Relaxed structures from a DFT study of Cl at the coincidence interface of Ir(111) with Ta-terminated WC-type TaN(0001)

They can include metastable forms and reference structures, such as a clean host or a free molecule. Learned potentials proposed many of the starting structures, and made any amorphous part.

A periodic cell (ClIr95N39Ta52), relaxed in r2SCAN with the first 42 atoms held:
187
Lattice="10.8748 0 0 -5.4374 9.4178 0 -5.4374 3.1393 24.319" pbc="T T T"
N 0.795 2.905 20.418
N 3.692 3.577 20.423
N -1.303 5.081 20.423
N 1.629 5.771 20.401
N -6.347 6.482 20.418
N -0.437 7.926 20.418
N 2.497 8.655 20.423
N -4.267 4.31 20.462
N -3.405 7.219 20.454
N -5.475 9.406 20.454
N -2.546 10.105 20.454
N 0.405 10.814 20.462
N -7.564 11.607 20.462
Ta 5.283 3.018 21.908
Ta -2.583 3.983 21.908
Ta 0.355 4.648 21.879
Ta 3.238 5.229 21.879
Ta -4.751 5.972 21.906
Ta -1.693 6.804 21.905
Ta 1.294 7.435 21.879
Ta -6.691 8.131 21.905
Ta -3.809 8.91 21.89
Ta -0.793 9.563 21.906
Ta -8.689 10.312 21.908
Ta -5.882 11.196 21.906
Ta -3.043 11.796 21.905
Ir 1.629 5.771 24.042
Ir 0.355 3.316 24.122
Ir 3.125 3.526 24.098
Ir -1.063 5.597 24.098
Ir -6.483 5.896 24.122
Ir -5.123 8.137 24.125
Ir 0.139 8.101 24.122
Ir -8.05 8.189 24.098
Ir -2.482 8.158 24.125
Ir -3.821 10.435 24.125
Ir -3.694 5.772 24.177
Ir -6.584 10.38 24.177
Ir -1.148 10.579 24.177
Ir -2.432 3.304 24.312
Ir -5.079 3.487 24.312
Ir -9.352 10.521 24.312
Ir 3.022 1.796 2.128
Ir 5.728 1.814 2.092
Ir 0.278 1.891 2.138
Ir 8.426 1.869 2.095
Ir -1.125 4.206 2.102
Ir 1.644 4.191 2.09
Ir 4.344 4.157 2.097
Ir 7.032 4.178 2.091
Ir -2.508 6.527 2.128
Ir 0.252 6.524 2.088
Ir 5.651 6.532 2.133
Ir 2.975 6.565 2.089
Ir -1.057 8.857 2.134
Ir 1.653 8.915 2.099
Ir 4.359 8.954 2.128
Ir -3.811 8.898 2.2
Ir 4.356 1.03 4.326
Ir 7.07 1.038 4.306
Ir -1.094 1.061 4.326
Ir 1.622 1.056 4.349
Ir -2.461 3.408 4.315
Ir 0.266 3.421 4.327
Ir 2.976 3.398 4.318
Ir 5.685 3.388 4.307
Ir -3.837 5.745 4.321
Ir 4.318 5.744 4.318
Ir -1.09 5.76 4.334
Ir 1.625 5.754 4.307
Ir 0.284 8.095 4.316
Ir 2.981 8.104 4.323
Ir -5.188 8.101 4.353
Ir -2.446 8.102 4.351
Ir -1.109 2.601 6.529
Ir 1.6 2.625 6.547
Ir 4.32 2.627 6.527
Ir 7.057 2.607 6.497
Ir -2.434 4.965 6.517
Ir 5.705 4.966 6.523
Ir -3.807 7.311 6.539
Ir -1.076 7.314 6.538
Ir 4.328 7.299 6.55
Ir 2.964 9.646 6.53
Ir -5.188 9.664 6.543
Ir -2.46 9.674 6.534
Ir 0.252 9.677 6.533
Ir 0.271 4.96 6.562
Ir 2.973 4.971 6.566
Ir 1.614 7.31 6.569
Ir 0.222 1.79 8.743
Ir 2.957 1.822 8.682
Ir 8.378 1.765 8.711
Ir 5.662 1.868 8.696
Ir 7.112 4.18 8.685
Ir -2.436 6.541 8.728
Ir -3.81 8.887 8.741
Ir 4.331 8.857 8.739
Ir -1.076 4.138 8.763
Ir 1.633 4.165 8.795
Ir 4.356 4.197 8.756
Ir 0.249 6.51 8.792
Ir 2.973 6.543 8.793
Ir 5.736 6.531 8.756
Ir -1.127 8.893 8.758
Ir 1.549 8.887 8.782
Ir -2.447 3.271 10.894
Ir 5.789 3.539 10.886
Ir 1.375 10.453 10.928
Ir -3.707 5.72 10.99
Ir 0.165 8.019 11.042
Ir -5.176 8.06 11.04
Ir -2.478 8.056 11.04
Ir -6.653 10.365 11.003
Ir 0.346 3.322 11.069
Ir -1.062 5.585 11.114
Ir 4.359 5.856 11.056
Ir 2.813 8.138 11.087
Ir -3.986 10.362 11.08
Ir 3.135 3.584 11.164
Ir 1.623 5.739 11.186
Cl -1.714 10.736 11.355
Ta -0.709 9.599 13.226
Ta -0.438 1.772 13.287
Ta 2.371 2.401 13.337
Ta 5.356 3.073 13.318
Ta -2.565 3.994 13.286
Ta 0.344 4.659 13.331
Ta 3.247 5.24 13.341
Ta -4.729 6.001 13.291
Ta -1.663 6.838 13.296
Ta 1.314 7.457 13.322
Ta -6.685 8.147 13.291
Ta -3.814 8.885 13.292
Ta 2.187 10.355 13.29
N -2.107 2.206 14.743
N -4.254 4.333 14.746
N -3.391 7.232 14.744
N -5.468 9.418 14.737
N -2.549 10.121 14.729
N 0.434 10.833 14.74
N 0.797 2.92 14.79
N 3.701 3.597 14.783
N -1.295 5.102 14.779
N 1.634 5.789 14.802
N 4.539 6.496 14.784
N -0.418 7.97 14.751
N 2.508 8.683 14.773
Ta -0.863 9.647 16.142
Ta 2.476 2.394 16.173
Ta 5.4 3.116 16.169
Ta -2.553 3.862 16.164
Ta 0.376 4.587 16.183
Ta 3.306 5.296 16.185
Ta -4.65 6.021 16.167
Ta -1.716 6.758 16.165
Ta 1.227 7.481 16.175
Ta -6.724 8.205 16.166
Ta -3.8 8.923 16.155
Ta 2.069 10.379 16.164
Ta -5.891 11.109 16.165
N 0.798 2.881 17.602
N 3.729 3.592 17.604
N -4.229 4.327 17.603
N -1.308 5.063 17.6
N 1.633 5.783 17.601
N -6.312 6.506 17.601
N -3.392 7.229 17.598
N -0.459 7.96 17.592
N 2.481 8.689 17.599
N -5.473 9.409 17.597
N -2.541 10.119 17.593
N 0.385 10.844 17.597
N -7.567 11.587 17.6
Ta 5.394 3.107 19.04
Ta -2.561 3.852 19.039
Ta 0.372 4.575 19.023
Ta 3.301 5.286 19.024
Ta -4.654 6.013 19.035
Ta -1.722 6.745 19.03
Ta 1.221 7.468 19.021
Ta -6.728 8.197 19.031
Ta -3.805 8.915 19.033
Ta -0.868 9.631 19.029
Ta -8.814 10.369 19.038
Ta -5.895 11.101 19.034
Ta -2.968 11.804 19.032

A periodic cell (ClIr95N39Ta52), relaxed in r2SCAN with the first 42 atoms held:
187
Lattice="10.8748 0 0 -5.4374 9.4178 0 -5.4374 3.1393 24.319" pbc="T T T"
N 0.795 2.905 20.418
N 3.692 3.577 20.423
N -1.303 5.081 20.423
N 1.629 5.771 20.401
N -6.347 6.482 20.418
N -0.437 7.926 20.418
N 2.497 8.655 20.423
N -4.267 4.31 20.462
N -3.405 7.219 20.454
N -5.475 9.406 20.454
N -2.546 10.105 20.454
N 0.405 10.814 20.462
N -7.564 11.607 20.462
Ta 5.283 3.018 21.908
Ta -2.583 3.983 21.908
Ta 0.355 4.648 21.879
Ta 3.238 5.229 21.879
Ta -4.751 5.972 21.906
Ta -1.693 6.804 21.905
Ta 1.294 7.435 21.879
Ta -6.691 8.131 21.905
Ta -3.809 8.91 21.89
Ta -0.793 9.563 21.906
Ta -8.689 10.312 21.908
Ta -5.882 11.196 21.906
Ta -3.043 11.796 21.905
Ir 1.629 5.771 24.042
Ir 0.355 3.316 24.122
Ir 3.125 3.526 24.098
Ir -1.063 5.597 24.098
Ir -6.483 5.896 24.122
Ir -5.123 8.137 24.125
Ir 0.139 8.101 24.122
Ir -8.05 8.189 24.098
Ir -2.482 8.158 24.125
Ir -3.821 10.435 24.125
Ir -3.694 5.772 24.177
Ir -6.584 10.38 24.177
Ir -1.148 10.579 24.177
Ir -2.432 3.304 24.312
Ir -5.079 3.487 24.312
Ir -9.352 10.521 24.312
Ir 3.027 1.805 2.124
Ir 5.731 1.823 2.091
Ir 0.281 1.902 2.137
Ir 8.427 1.879 2.09
Ir -1.119 4.216 2.09
Ir 1.652 4.197 2.079
Ir 4.348 4.163 2.096
Ir 7.036 4.187 2.094
Ir -2.505 6.538 2.122
Ir 0.257 6.537 2.083
Ir 5.652 6.538 2.13
Ir 2.977 6.572 2.082
Ir -1.051 8.869 2.127
Ir 1.657 8.927 2.09
Ir 4.355 8.957 2.127
Ir -3.804 8.902 2.199
Ir 4.362 1.046 4.323
Ir -1.092 1.075 4.321
Ir 1.626 1.072 4.345
Ir 7.074 1.052 4.307
Ir -2.453 3.426 4.305
Ir 0.276 3.427 4.305
Ir 2.986 3.411 4.317
Ir 5.695 3.404 4.309
Ir -3.832 5.761 4.321
Ir -1.086 5.773 4.308
Ir 1.63 5.767 4.299
Ir 4.322 5.755 4.315
Ir -5.19 8.116 4.345
Ir -2.454 8.123 4.333
Ir 0.288 8.109 4.311
Ir 2.992 8.12 4.309
Ir -1.093 2.612 6.507
Ir 1.611 2.641 6.541
Ir 4.332 2.648 6.517
Ir 7.068 2.63 6.502
Ir -2.412 4.998 6.516
Ir 0.283 4.975 6.502
Ir 5.715 4.984 6.523
Ir -3.811 7.342 6.512
Ir 1.615 7.324 6.545
Ir 4.328 7.317 6.544
Ir -1.078 7.357 6.494
Ir -5.187 9.68 6.539
Ir -2.458 9.7 6.531
Ir 0.265 9.676 6.536
Ir 2.974 9.656 6.519
Ir 2.964 5.002 6.571
Ir 8.409 1.785 8.699
Ir 2.961 1.861 8.74
Ir 5.681 1.884 8.693
Ir -1.041 4.051 8.715
Ir 4.373 4.245 8.748
Ir 7.125 4.216 8.698
Ir -2.502 6.664 8.694
Ir -3.825 8.924 8.743
Ir 1.576 8.892 8.729
Ir 4.327 8.861 8.741
Ir 0.257 1.784 8.771
Ir 1.693 4.144 8.79
Ir 2.979 6.553 8.78
Ir 5.749 6.557 8.757
Ir -1.132 9.02 8.761
Cl -0.272 6.217 9.121
Ir -2.408 3.303 10.879
Ir 5.789 3.487 10.879
Ir 1.53 10.484 10.873
Ir -3.662 5.735 11.01
Ir 2.823 8.116 11.023
Ir -2.447 8.165 11.049
Ir -6.612 10.371 11.017
Ir -1.117 10.599 11.009
Ir 0.388 3.318 11.087
Ir 3.109 3.531 11.092
Ir 4.379 5.858 11.058
Ir -5.123 8.088 11.06
Ir -3.843 10.434 11.055
Ir 0.152 8.137 11.165
Ir -1.02 5.551 11.315
Ir 1.676 5.74 11.262
Ta -0.451 1.767 13.295
Ta 2.404 2.367 13.295
Ta 5.295 3.024 13.288
Ta -2.56 4.008 13.295
Ta 3.256 5.214 13.337
Ta -4.744 5.969 13.284
Ta -1.716 6.836 13.346
Ta 1.308 7.437 13.345
Ta 4.175 8.145 13.279
Ta -3.815 8.914 13.288
Ta -0.791 9.584 13.3
Ta 2.189 10.329 13.286
Ta 0.359 4.629 13.374
N -2.118 2.191 14.745
N -4.258 4.322 14.741
N -5.475 9.406 14.738
N -2.545 10.105 14.743
N 0.402 10.819 14.746
N 0.8 2.895 14.792
N 3.7 3.575 14.785
N -1.304 5.083 14.799
N 1.636 5.768 14.816
N 4.535 6.485 14.777
N -3.412 7.226 14.753
N -0.432 7.932 14.796
N 2.5 8.662 14.78
Ta 2.471 2.382 16.171
Ta 5.396 3.105 16.164
Ta -2.562 3.849 16.168
Ta 0.373 4.569 16.196
Ta 3.304 5.281 16.185
Ta -4.657 6.011 16.166
Ta -1.723 6.743 16.186
Ta 1.222 7.463 16.189
Ta -6.729 8.193 16.164
Ta -3.809 8.913 16.16
Ta -0.867 9.63 16.171
Ta 2.061 10.367 16.163
Ta -5.896 11.096 16.168
N 0.795 2.87 17.606
N 3.726 3.582 17.604
N -4.235 4.319 17.602
N -1.313 5.051 17.61
N 1.633 5.772 17.608
N -6.316 6.499 17.601
N -3.4 7.221 17.604
N -0.461 7.947 17.607
N 2.48 8.681 17.602
N -5.478 9.401 17.599
N -2.547 10.112 17.601
N 0.385 10.839 17.603
N -7.572 11.577 17.603
Ta 5.393 3.103 19.04
Ta -2.564 3.847 19.041
Ta 0.37 4.57 19.028
Ta 3.3 5.281 19.025
Ta -4.657 6.009 19.035
Ta -1.725 6.74 19.037
Ta 1.22 7.463 19.026
Ta -6.73 8.192 19.031
Ta -3.809 8.911 19.036
Ta -0.87 9.627 19.036
Ta -8.815 10.365 19.039
Ta -5.897 11.096 19.036
Ta -2.969 11.8 19.033

A periodic cell (ClIr95N39Ta52), relaxed in r2SCAN with the first 42 atoms held:
187
Lattice="10.8748 0 0 -5.4374 9.4178 0 -5.4374 3.1393 24.319" pbc="T T T"
N 0.795 2.905 20.418
N 3.692 3.577 20.423
N -1.303 5.081 20.423
N 1.629 5.771 20.401
N -6.347 6.482 20.418
N -0.437 7.926 20.418
N 2.497 8.655 20.423
N -4.267 4.31 20.462
N -3.405 7.219 20.454
N -5.475 9.406 20.454
N -2.546 10.105 20.454
N 0.405 10.814 20.462
N -7.564 11.607 20.462
Ta 5.283 3.018 21.908
Ta -2.583 3.983 21.908
Ta 0.355 4.648 21.879
Ta 3.238 5.229 21.879
Ta -4.751 5.972 21.906
Ta -1.693 6.804 21.905
Ta 1.294 7.435 21.879
Ta -6.691 8.131 21.905
Ta -3.809 8.91 21.89
Ta -0.793 9.563 21.906
Ta -8.689 10.312 21.908
Ta -5.882 11.196 21.906
Ta -3.043 11.796 21.905
Ir 1.629 5.771 24.042
Ir 0.355 3.316 24.122
Ir 3.125 3.526 24.098
Ir -1.063 5.597 24.098
Ir -6.483 5.896 24.122
Ir -5.123 8.137 24.125
Ir 0.139 8.101 24.122
Ir -8.05 8.189 24.098
Ir -2.482 8.158 24.125
Ir -3.821 10.435 24.125
Ir -3.694 5.772 24.177
Ir -6.584 10.38 24.177
Ir -1.148 10.579 24.177
Ir -2.432 3.304 24.312
Ir -5.079 3.487 24.312
Ir -9.352 10.521 24.312
Ir 3.041 1.818 2.124
Ir 5.748 1.841 2.089
Ir 0.304 1.911 2.133
Ir 8.448 1.894 2.089
Ir -1.103 4.229 2.104
Ir 1.666 4.212 2.085
Ir 4.36 4.183 2.097
Ir 7.049 4.204 2.092
Ir -2.49 6.557 2.131
Ir 0.276 6.556 2.095
Ir 2.994 6.585 2.088
Ir 5.667 6.556 2.138
Ir -1.037 8.886 2.132
Ir 1.676 8.944 2.092
Ir 4.377 8.975 2.128
Ir -3.794 8.921 2.2
Ir -1.06 1.101 4.322
Ir 4.387 1.056 4.313
Ir 7.104 1.077 4.302
Ir 3.016 3.433 4.332
Ir 5.729 3.434 4.3
Ir -2.416 3.456 4.296
Ir 0.309 3.458 4.317
Ir -3.805 5.788 4.328
Ir -1.058 5.793 4.324
Ir 1.663 5.782 4.313
Ir 4.351 5.782 4.324
Ir 0.316 8.117 4.301
Ir 3.016 8.141 4.321
Ir 1.655 1.093 4.354
Ir -5.161 8.143 4.355
Ir -2.419 8.133 4.353
Ir 4.399 2.643 6.451
Ir -1.06 2.657 6.526
Ir 7.141 2.673 6.473
Ir -2.391 5.02 6.519
Ir 5.747 5.007 6.541
Ir -3.772 7.364 6.542
Ir -1.035 7.368 6.538
Ir -5.151 9.716 6.541
Ir -2.413 9.721 6.544
Ir 0.317 9.682 6.488
Ir 2.998 9.712 6.538
Ir 1.649 2.675 6.556
Ir 0.322 5.02 6.561
Ir 3.018 5.014 6.579
Ir 4.371 7.348 6.553
Ir 1.661 7.367 6.563
Cl 5.171 2.239 8.61
Ir 8.445 1.861 8.68
Ir -1.018 4.21 8.736
Ir -3.686 4.32 8.721
Ir -2.384 6.629 8.74
Ir -3.8 8.935 8.744
Ir 1.609 8.959 8.744
Ir 0.28 1.847 8.763
Ir 2.885 1.821 8.808
Ir 1.674 4.236 8.8
Ir -5.088 6.628 8.776
Ir 0.298 6.6 8.795
Ir 3.007 6.613 8.792
Ir -1.1 8.919 8.756
Ir 4.356 8.931 8.75
Ir 4.417 4.415 8.867
Ir -2.391 3.39 10.842
Ir 1.487 10.658 10.808
Ir -3.63 5.861 11
Ir 0.232 8.225 11.015
Ir -6.604 10.462 10.989
Ir 0.354 3.414 11.051
Ir 3.112 3.585 11.121
Ir 5.85 3.693 11.099
Ir -1.001 5.714 11.07
Ir 4.351 5.976 11.126
Ir -5.113 8.17 11.055
Ir -2.413 8.24 11.085
Ir 2.856 8.238 11.089
Ir -3.842 10.515 11.082
Ir -1.099 10.661 11.137
Ir 1.649 5.829 11.182
Ta 2.156 10.272 13.216
Ta -0.472 1.767 13.29
Ta 2.362 2.368 13.304
Ta 5.243 2.982 13.346
Ta -2.638 3.929 13.28
Ta 0.324 4.649 13.322
Ta 3.217 5.22 13.344
Ta -4.775 5.928 13.287
Ta -1.763 6.757 13.299
Ta 1.265 7.44 13.32
Ta 4.176 8.111 13.296
Ta -3.837 8.893 13.297
Ta -0.87 9.526 13.316
N -2.155 2.151 14.72
N -3.439 7.199 14.743
N -5.497 9.393 14.742
N -2.577 10.092 14.748
N 0.366 10.781 14.747
N 0.768 2.893 14.784
N 3.671 3.567 14.8
N -4.301 4.285 14.75
N -1.336 5.058 14.773
N 1.606 5.763 14.8
N 4.51 6.468 14.785
N -0.467 7.904 14.785
N 2.473 8.645 14.765
Ta 2.038 10.346 16.147
Ta 2.444 2.372 16.174
Ta 5.371 3.085 16.181
Ta -2.586 3.827 16.157
Ta 0.347 4.558 16.178
Ta 3.279 5.27 16.187
Ta -4.679 5.993 16.166
Ta -1.747 6.721 16.168
Ta 1.198 7.449 16.176
Ta -6.75 8.18 16.166
Ta -3.831 8.897 16.161
Ta -0.891 9.608 16.173
Ta -5.92 11.083 16.162
N 0.777 2.864 17.601
N 3.707 3.574 17.608
N -4.247 4.307 17.603
N -1.329 5.039 17.598
N 1.613 5.763 17.602
N -6.331 6.488 17.602
N -3.413 7.209 17.599
N -0.477 7.931 17.601
N 2.462 8.671 17.596
N -5.493 9.393 17.599
N -2.565 10.102 17.602
N 0.371 10.823 17.602
N -7.589 11.565 17.595
Ta 5.385 3.096 19.043
Ta -2.571 3.841 19.037
Ta 0.361 4.566 19.023
Ta 3.291 5.277 19.025
Ta -4.664 6.003 19.035
Ta -1.733 6.734 19.032
Ta 1.211 7.457 19.022
Ta -6.737 8.187 19.031
Ta -3.817 8.905 19.035
Ta -0.878 9.62 19.036
Ta 2.052 10.358 19.035
Ta -5.906 11.092 19.033
Ta -2.978 11.796 19.034

A periodic cell (ClIr96N39Ta52), relaxed in r2SCAN with the first 42 atoms held:
188
Lattice="10.8748 0 0 -5.4374 9.4178 0 -5.4374 3.1393 24.319" pbc="T T T"
N 0.795 2.905 20.418
N 3.692 3.577 20.423
N -1.303 5.081 20.423
N 1.629 5.771 20.401
N -6.347 6.482 20.418
N -0.437 7.926 20.418
N 2.497 8.655 20.423
N -4.267 4.31 20.462
N -3.405 7.219 20.454
N -5.475 9.406 20.454
N -2.546 10.105 20.454
N 0.405 10.814 20.462
N -7.564 11.607 20.462
Ta 5.283 3.018 21.908
Ta -2.583 3.983 21.908
Ta 0.355 4.648 21.879
Ta 3.238 5.229 21.879
Ta -4.751 5.972 21.906
Ta -1.693 6.804 21.905
Ta 1.294 7.435 21.879
Ta -6.691 8.131 21.905
Ta -3.809 8.91 21.89
Ta -0.793 9.563 21.906
Ta -8.689 10.312 21.908
Ta -5.882 11.196 21.906
Ta -3.043 11.796 21.905
Ir 1.629 5.771 24.042
Ir 0.355 3.316 24.122
Ir 3.125 3.526 24.098
Ir -1.063 5.597 24.098
Ir -6.483 5.896 24.122
Ir -5.123 8.137 24.125
Ir 0.139 8.101 24.122
Ir -8.05 8.189 24.098
Ir -2.482 8.158 24.125
Ir -3.821 10.435 24.125
Ir -3.694 5.772 24.177
Ir -6.584 10.38 24.177
Ir -1.148 10.579 24.177
Ir -2.432 3.304 24.312
Ir -5.079 3.487 24.312
Ir -9.352 10.521 24.312
Ir 3.027 1.805 2.122
Ir 5.733 1.825 2.087
Ir 0.285 1.899 2.128
Ir 8.432 1.88 2.087
Ir -1.119 4.219 2.09
Ir 1.652 4.198 2.074
Ir 4.347 4.167 2.09
Ir 7.035 4.19 2.088
Ir -2.504 6.543 2.122
Ir 0.255 6.538 2.075
Ir 5.654 6.543 2.129
Ir 2.98 6.577 2.074
Ir -1.052 8.871 2.129
Ir 1.659 8.927 2.089
Ir 4.365 8.964 2.122
Ir -3.808 8.91 2.195
Ir 4.363 1.046 4.317
Ir -1.084 1.083 4.317
Ir 1.631 1.074 4.345
Ir 7.08 1.056 4.294
Ir -2.45 3.432 4.294
Ir 0.276 3.444 4.303
Ir 2.978 3.421 4.31
Ir 5.694 3.408 4.293
Ir -3.83 5.765 4.316
Ir -1.081 5.778 4.309
Ir 1.629 5.771 4.265
Ir 4.321 5.763 4.303
Ir -5.179 8.121 4.345
Ir -2.441 8.118 4.346
Ir 0.291 8.107 4.304
Ir 2.99 8.114 4.31
Ir -1.085 2.635 6.504
Ir 1.617 2.649 6.536
Ir 4.323 2.646 6.499
Ir 7.066 2.632 6.478
Ir -2.424 5.001 6.5
Ir 0.281 4.995 6.54
Ir 2.975 4.992 6.539
Ir 5.702 4.989 6.503
Ir -3.8 7.337 6.532
Ir -1.07 7.344 6.536
Ir 1.631 7.327 6.54
Ir 4.34 7.322 6.536
Ir -5.175 9.692 6.533
Ir -2.449 9.705 6.533
Ir 0.269 9.69 6.503
Ir 2.989 9.667 6.499
Ir 8.427 1.808 8.647
Ir 5.672 1.866 8.648
Ir 7.099 4.223 8.647
Ir 0.262 1.815 8.748
Ir 2.96 1.859 8.736
Ir -1.047 4.181 8.705
Ir 4.344 4.25 8.706
Ir -2.425 6.576 8.736
Ir 5.74 6.566 8.748
Ir -3.809 8.911 8.725
Ir -1.114 8.935 8.748
Ir 1.589 8.883 8.706
Ir 4.353 8.88 8.736
Ir 1.631 4.2 8.778
Ir 0.269 6.556 8.778
Ir 2.989 6.558 8.778
Ir -2.37 3.407 10.745
Ir 5.675 3.491 10.745
Ir 1.582 10.417 10.745
Ir -3.714 5.721 11.013
Ir -5.131 8.11 11.013
Ir -2.452 8.165 11.013
Ir -6.617 10.423 11.009
Ir -3.84 10.459 11.014
Ir -1.092 10.587 11.007
Ir 0.343 3.345 11.109
Ir 3.076 3.524 11.137
Ir -1.041 5.642 11.135
Ir 4.375 5.872 11.109
Ir 0.17 8.1 11.11
Ir 2.851 8.149 11.136
Ir 1.629 5.771 11.169
Cl 7.066 2.632 12.632
Ta 4.907 3.068 13.247
Ta -2.351 4.284 13.246
Ta 2.331 9.961 13.247
Ta 2.277 2.329 13.3
Ta 0.39 4.657 13.35
Ta 3.212 5.256 13.35
Ta -4.691 5.99 13.322
Ta -1.677 6.931 13.3
Ta 1.282 7.401 13.35
Ta -6.59 8.053 13.3
Ta -3.81 8.911 13.279
Ta -0.842 9.608 13.321
Ta -5.896 11.133 13.321
N -2.061 2.089 14.772
N 0.776 2.897 14.814
N 3.639 3.607 14.829
N -4.214 4.416 14.772
N -1.251 5.111 14.83
N 1.628 5.771 14.848
N 4.543 6.469 14.814
N -3.39 7.241 14.762
N -0.435 7.946 14.814
N 2.496 8.595 14.83
N -5.464 9.38 14.763
N -2.574 10.108 14.762
N 0.285 10.807 14.772
Ta 5.394 3.114 16.141
Ta -2.555 3.838 16.141
Ta 2.046 10.36 16.141
Ta 2.448 2.386 16.187
Ta 0.373 4.571 16.204
Ta 3.295 5.283 16.204
Ta -4.643 6.014 16.181
Ta -1.712 6.753 16.186
Ta 1.217 7.458 16.204
Ta -6.726 8.172 16.187
Ta -3.81 8.91 16.169
Ta -0.885 9.636 16.181
Ta -5.9 11.079 16.181
N 0.787 2.872 17.617
N 3.723 3.582 17.609
N -4.227 4.314 17.594
N -1.314 5.051 17.609
N 1.628 5.771 17.62
N -6.316 6.492 17.617
N -3.394 7.221 17.612
N -0.461 7.948 17.617
N 2.476 8.679 17.609
N -5.48 9.395 17.612
N -2.554 10.114 17.612
N 0.38 10.845 17.594
N -7.58 11.57 17.593
Ta 5.392 3.103 19.032
Ta -2.564 3.845 19.032
Ta 0.367 4.569 19.032
Ta 3.3 5.28 19.032
Ta -4.655 6.007 19.04
Ta -1.726 6.739 19.038
Ta 1.218 7.464 19.032
Ta -6.731 8.191 19.038
Ta -3.809 8.91 19.041
Ta -0.872 9.629 19.039
Ta -8.818 10.364 19.032
Ta -5.9 11.095 19.04
Ta -2.97 11.8 19.038
